Relaxed structures from a DFT study of acetic acid adsorbed on Si(100)-(2×1), with one H on each dimer atom

They can include metastable forms and reference structures, such as a clean host or a free molecule. Learned potentials proposed many of the starting structures, and made any amorphous part.

A slab (C2H28O2Si56), relaxed in r2SCAN+rVV10 with the first 32 atoms held:
88
Lattice="10.8715 0 0 0 10.8715 0 0 0 31" pbc="T T F"
H 0.806 0.806 5.006
H 6.239 0.804 5
H 1.912 1.912 5.006
H 7.35 1.914 5
H 3.524 3.524 5.006
H 8.957 3.522 5
H 4.63 4.63 5.006
H 10.068 4.632 5
H 0.804 6.239 5
H 6.242 6.242 5.006
H 7.348 7.348 5.006
H 1.914 7.35 5
H 3.522 8.957 5
H 8.959 8.959 5.006
H 4.632 10.068 5
H 10.066 10.066 5.006
Si 0 0 5.928
Si 5.436 0 5.928
Si 2.718 2.718 5.928
Si 8.154 2.718 5.928
Si 0 5.436 5.928
Si 5.436 5.436 5.928
Si 2.718 8.154 5.928
Si 8.154 8.154 5.928
Si 4.077 1.359 7.287
Si 9.513 1.359 7.287
Si 1.359 4.077 7.287
Si 6.795 4.077 7.287
Si 4.077 6.795 7.287
Si 9.513 6.795 7.287
Si 1.359 9.513 7.287
Si 6.795 9.513 7.287
Si 8.132 0.023 8.643
Si 5.458 2.697 8.643
Si 10.849 2.74 8.643
Si 8.175 5.414 8.643
Si 2.695 5.46 8.644
Si 0.026 8.13 8.644
Si 5.411 8.177 8.644
Si 2.741 10.846 8.644
Si 1.358 1.355 9.916
Si 4.079 4.081 9.919
Si 6.79 6.792 9.918
Si 9.517 9.514 9.916
Si 6.793 1.359 10.081
Si 9.514 4.079 10.081
Si 1.366 6.801 10.087
Si 4.07 9.506 10.087
Si 2.719 2.716 11.226
Si 5.427 5.445 11.244
Si 8.155 8.153 11.224
Si 0.006 10.866 11.239
Si 8.152 2.72 11.478
Si 0.006 5.439 11.479
Si 2.72 8.151 11.507
Si 5.432 10.867 11.478
Si 9.586 1.286 12.715
Si 4.001 1.433 12.718
Si 1.439 4.001 12.715
Si 6.719 4.152 12.719
Si 9.437 6.869 12.716
Si 6.869 9.433 12.711
Si 1.285 9.588 12.746
Si 4.152 6.72 12.759
Si 2.204 0.522 13.94
Si 0.501 2.22 13.932
Si 4.933 3.216 13.936
Si 3.227 4.912 13.947
Si 7.654 5.939 13.935
Si 5.959 7.646 13.945
Si 10.345 8.669 13.933
Si 8.648 10.372 13.928
H 2.578 0.188 15.348
H 0.125 2.599 15.328
H 5.312 2.833 15.33
H 2.831 5.226 15.35
H 8.037 5.562 15.33
H 5.646 8.043 15.348
O 2.756 8.101 15.292
H 10.672 8.29 15.343
H 8.271 10.745 15.326
C 2.715 8.141 16.5
H 1.325 9.395 16.494
H 4.215 6.682 16.879
O 1.845 8.925 17.165
C 3.588 7.37 17.436
H 4.214 8.066 17.997
H 2.974 6.832 18.159

A slab (C2H28O2Si56), relaxed in r2SCAN+rVV10 with the first 32 atoms held:
88
Lattice="10.8715 0 0 0 10.8715 0 0 0 31" pbc="T T F"
H 0.806 0.806 5.006
H 6.239 0.804 5
H 1.912 1.912 5.006
H 7.35 1.914 5
H 3.524 3.524 5.006
H 8.957 3.522 5
H 4.63 4.63 5.006
H 10.068 4.632 5
H 0.804 6.239 5
H 6.242 6.242 5.006
H 7.348 7.348 5.006
H 1.914 7.35 5
H 3.522 8.957 5
H 8.959 8.959 5.006
H 4.632 10.068 5
H 10.066 10.066 5.006
Si 0 0 5.928
Si 5.436 0 5.928
Si 2.718 2.718 5.928
Si 8.154 2.718 5.928
Si 0 5.436 5.928
Si 5.436 5.436 5.928
Si 2.718 8.154 5.928
Si 8.154 8.154 5.928
Si 4.077 1.359 7.287
Si 9.513 1.359 7.287
Si 1.359 4.077 7.287
Si 6.795 4.077 7.287
Si 4.077 6.795 7.287
Si 9.513 6.795 7.287
Si 1.359 9.513 7.287
Si 6.795 9.513 7.287
Si 8.131 0.025 8.644
Si 5.46 2.695 8.644
Si 10.847 2.741 8.644
Si 8.177 5.411 8.644
Si 2.695 5.458 8.643
Si 0.023 8.131 8.643
Si 5.414 8.176 8.643
Si 2.74 10.849 8.643
Si 1.357 1.357 9.918
Si 4.08 4.079 9.918
Si 6.793 6.792 9.918
Si 9.515 9.515 9.917
Si 6.802 1.367 10.085
Si 9.507 4.071 10.087
Si 1.356 6.792 10.082
Si 4.079 9.514 10.081
Si 10.866 0.005 11.239
Si 2.718 2.719 11.228
Si 5.442 5.43 11.239
Si 8.155 8.153 11.228
Si 5.442 0.006 11.476
Si 8.155 2.719 11.504
Si 10.867 5.43 11.482
Si 2.717 8.152 11.476
Si 9.591 1.284 12.747
Si 4.005 1.437 12.716
Si 1.432 3.996 12.722
Si 6.721 4.154 12.747
Si 4.15 6.721 12.716
Si 9.432 6.867 12.721
Si 6.873 9.441 12.716
Si 1.286 9.585 12.716
Si 2.224 0.498 13.931
Si 0.525 2.198 13.946
Si 4.916 3.233 13.94
Si 3.215 4.934 13.935
Si 7.634 5.96 13.946
Si 5.935 7.659 13.931
Si 10.371 8.65 13.934
Si 8.67 10.35 13.939
O 8.199 2.76 15.171
H 2.608 0.12 15.325
H 5.246 2.859 15.349
H 2.837 5.311 15.331
H 5.557 8.043 15.325
H 10.747 8.272 15.331
H 8.296 10.679 15.348
H 0.204 2.561 15.357
H 7.998 5.638 15.356
H 6.862 1.408 16.414
C 8.177 2.738 16.381
H 9.666 4.219 16.703
O 7.364 1.915 17.07
C 9.011 3.582 17.288
H 8.36 4.191 17.918
H 9.596 2.943 17.951

A slab (C2H28O2Si56), relaxed in r2SCAN+rVV10 with the first 32 atoms held:
88
Lattice="10.8715 0 0 0 10.8715 0 0 0 31" pbc="T T F"
H 0.806 0.806 5.006
H 6.239 0.804 5
H 1.912 1.912 5.006
H 7.35 1.914 5
H 3.524 3.524 5.006
H 8.957 3.522 5
H 4.63 4.63 5.006
H 10.068 4.632 5
H 0.804 6.239 5
H 6.242 6.242 5.006
H 7.348 7.348 5.006
H 1.914 7.35 5
H 3.522 8.957 5
H 8.959 8.959 5.006
H 4.632 10.068 5
H 10.066 10.066 5.006
Si 0 0 5.928
Si 5.436 0 5.928
Si 2.718 2.718 5.928
Si 8.154 2.718 5.928
Si 0 5.436 5.928
Si 5.436 5.436 5.928
Si 2.718 8.154 5.928
Si 8.154 8.154 5.928
Si 4.077 1.359 7.287
Si 9.513 1.359 7.287
Si 1.359 4.077 7.287
Si 6.795 4.077 7.287
Si 4.077 6.795 7.287
Si 9.513 6.795 7.287
Si 1.359 9.513 7.287
Si 6.795 9.513 7.287
Si 8.13 0.024 8.644
Si 5.459 2.694 8.644
Si 10.849 2.741 8.643
Si 8.176 5.413 8.643
Si 2.696 5.458 8.643
Si 0.023 8.132 8.643
Si 5.413 8.179 8.644
Si 2.743 10.849 8.644
Si 1.362 1.361 9.917
Si 4.076 4.075 9.918
Si 6.797 6.798 9.917
Si 9.51 9.511 9.918
Si 6.79 1.354 10.087
Si 9.509 4.074 10.082
Si 1.361 6.796 10.082
Si 4.085 9.521 10.085
Si 0 0.002 11.228
Si 2.724 2.713 11.239
Si 5.437 5.436 11.228
Si 8.148 8.159 11.239
Si 5.438 0.002 11.504
Si 8.149 2.713 11.483
Si 10.87 5.435 11.476
Si 2.724 8.16 11.476
Si 9.586 1.279 12.722
Si 4.004 1.438 12.747
Si 1.431 4.003 12.716
Si 6.714 4.151 12.723
Si 4.155 6.725 12.716
Si 9.439 6.867 12.716
Si 6.873 9.44 12.747
Si 1.289 9.591 12.715
Si 2.199 0.516 13.939
Si 0.498 2.217 13.935
Si 4.915 3.245 13.946
Si 3.216 4.944 13.93
Si 7.652 5.935 13.936
Si 5.951 7.636 13.941
Si 10.379 8.652 13.929
Si 8.681 10.351 13.945
O 5.506 0.073 15.17
H 2.531 0.14 15.348
H 0.12 2.593 15.332
H 2.837 5.327 15.325
H 8.028 5.557 15.332
H 5.574 7.97 15.349
H 10.762 8.274 15.324
H 5.276 2.927 15.357
H 8.364 10.713 15.356
C 5.501 0.067 16.38
H 4.154 9.643 16.447
H 6.976 1.57 16.661
O 4.677 10.146 17.09
C 6.375 0.896 17.263
H 7.023 0.24 17.847
H 5.762 1.458 17.969

A slab (C2H28O2Si56), relaxed in r2SCAN+rVV10 with the first 32 atoms held:
88
Lattice="10.8715 0 0 0 10.8715 0 0 0 31" pbc="T T F"
H 0.806 0.806 5.006
H 6.239 0.804 5
H 1.912 1.912 5.006
H 7.35 1.914 5
H 3.524 3.524 5.006
H 8.957 3.522 5
H 4.63 4.63 5.006
H 10.068 4.632 5
H 0.804 6.239 5
H 6.242 6.242 5.006
H 7.348 7.348 5.006
H 1.914 7.35 5
H 3.522 8.957 5
H 8.959 8.959 5.006
H 4.632 10.068 5
H 10.066 10.066 5.006
Si 0 0 5.928
Si 5.436 0 5.928
Si 2.718 2.718 5.928
Si 8.154 2.718 5.928
Si 0 5.436 5.928
Si 5.436 5.436 5.928
Si 2.718 8.154 5.928
Si 8.154 8.154 5.928
Si 4.077 1.359 7.287
Si 9.513 1.359 7.287
Si 1.359 4.077 7.287
Si 6.795 4.077 7.287
Si 4.077 6.795 7.287
Si 9.513 6.795 7.287
Si 1.359 9.513 7.287
Si 6.795 9.513 7.287
Si 8.129 0.025 8.645
Si 5.461 2.693 8.642
Si 8.174 5.423 8.648
Si 2.693 5.456 8.642
Si 0.022 8.129 8.644
Si 5.435 8.168 8.639
Si 2.723 10.857 8.642
Si 10.851 2.735 8.65
Si 4.077 4.073 9.913
Si 9.508 9.511 9.918
Si 1.333 1.342 9.952
Si 6.817 6.81 9.953
Si 4.087 9.515 10.032
Si 6.798 1.364 10.087
Si 9.514 4.085 10.075
Si 1.355 6.789 10.08
Si 2.711 2.718 11.232
Si 5.444 5.426 11.229
Si 8.177 8.188 11.288
Si 10.839 10.835 11.282
Si 2.763 8.146 11.421
Si 8.166 2.731 11.48
Si 10.856 5.44 11.492
Si 5.408 10.87 11.45
Si 4.001 1.438 12.716
Si 1.426 3.996 12.724
Si 6.729 4.159 12.731
Si 4.152 6.71 12.7
Si 6.81 9.448 12.719
Si 1.358 9.559 12.676
Si 9.568 1.288 12.754
Si 9.443 6.883 12.775
Si 2.225 0.489 13.932
Si 0.52 2.196 13.948
Si 4.929 3.23 13.933
Si 3.221 4.928 13.927
Si 5.904 7.648 13.949
Si 7.622 5.96 13.965
Si 0.012 8.248 14.064
Si 8.134 10.831 14.069
H 7.205 0.895 14.776
H 0.876 7.306 14.838
O 10.285 9.314 15.186
H 2.602 0.107 15.326
H 0.171 2.58 15.35
H 5.289 2.857 15.333
H 2.857 5.312 15.324
H 5.457 8.005 15.324
H 7.977 5.572 15.364
C 9.005 9.821 15.5
O 8.119 8.748 15.777
H 9.851 0.664 16.506
H 8.397 8.336 16.608
C 9.192 10.695 16.729
H 8.233 0.204 17.078
H 9.662 10.1 17.52

A slab (H24Si56), relaxed in r2SCAN+rVV10 with the first 32 atoms held:
80
Lattice="10.8715 0 0 0 10.8715 0 0 0 27" pbc="T T F"
H 0.806 0.806 5.006
H 6.239 0.804 5
H 1.912 1.912 5.006
H 7.35 1.914 5
H 3.524 3.524 5.006
H 8.957 3.522 5
H 4.63 4.63 5.006
H 10.068 4.632 5
H 0.804 6.239 5
H 6.242 6.242 5.006
H 7.348 7.348 5.006
H 1.914 7.35 5
H 3.522 8.957 5
H 8.959 8.959 5.006
H 4.632 10.068 5
H 10.066 10.066 5.006
Si 0 0 5.928
Si 5.436 0 5.928
Si 2.718 2.718 5.928
Si 8.154 2.718 5.928
Si 0 5.436 5.928
Si 5.436 5.436 5.928
Si 2.718 8.154 5.928
Si 8.154 8.154 5.928
Si 4.077 1.359 7.287
Si 9.513 1.359 7.287
Si 1.359 4.077 7.287
Si 6.795 4.077 7.287
Si 4.077 6.795 7.287
Si 9.513 6.795 7.287
Si 1.359 9.513 7.287
Si 6.795 9.513 7.287
Si 8.131 0.024 8.643
Si 5.46 2.695 8.643
Si 10.848 2.741 8.643
Si 8.177 5.412 8.643
Si 2.695 5.459 8.644
Si 0.024 8.131 8.644
Si 5.413 8.177 8.644
Si 2.741 10.848 8.644
Si 1.359 1.359 9.918
Si 4.078 4.077 9.917
Si 6.795 6.794 9.918
Si 9.513 9.513 9.917
Si 6.795 1.359 10.084
Si 9.513 4.077 10.084
Si 1.359 6.795 10.084
Si 4.077 9.513 10.085
Si 0 0 11.234
Si 2.718 2.718 11.232
Si 5.436 5.436 11.234
Si 8.154 8.154 11.232
Si 5.437 0.001 11.485
Si 8.154 2.718 11.486
Si 0 5.435 11.485
Si 2.718 8.153 11.485
Si 9.59 1.282 12.728
Si 4 1.436 12.724
Si 1.436 4 12.725
Si 6.718 4.154 12.727
Si 4.154 6.718 12.726
Si 9.437 6.872 12.724
Si 6.872 9.435 12.724
Si 1.283 9.589 12.725
Si 2.211 0.508 13.943
Si 0.509 2.212 13.944
Si 4.928 3.224 13.945
Si 3.226 4.928 13.943
Si 7.648 5.944 13.944
Si 5.944 7.646 13.943
Si 10.365 8.66 13.943
Si 8.661 10.362 13.944
H 2.59 0.13 15.337
H 0.132 2.593 15.338
H 5.306 2.842 15.338
H 2.846 5.308 15.336
H 8.03 5.566 15.337
H 5.566 8.025 15.336
H 10.744 8.28 15.336
H 8.28 10.739 15.337
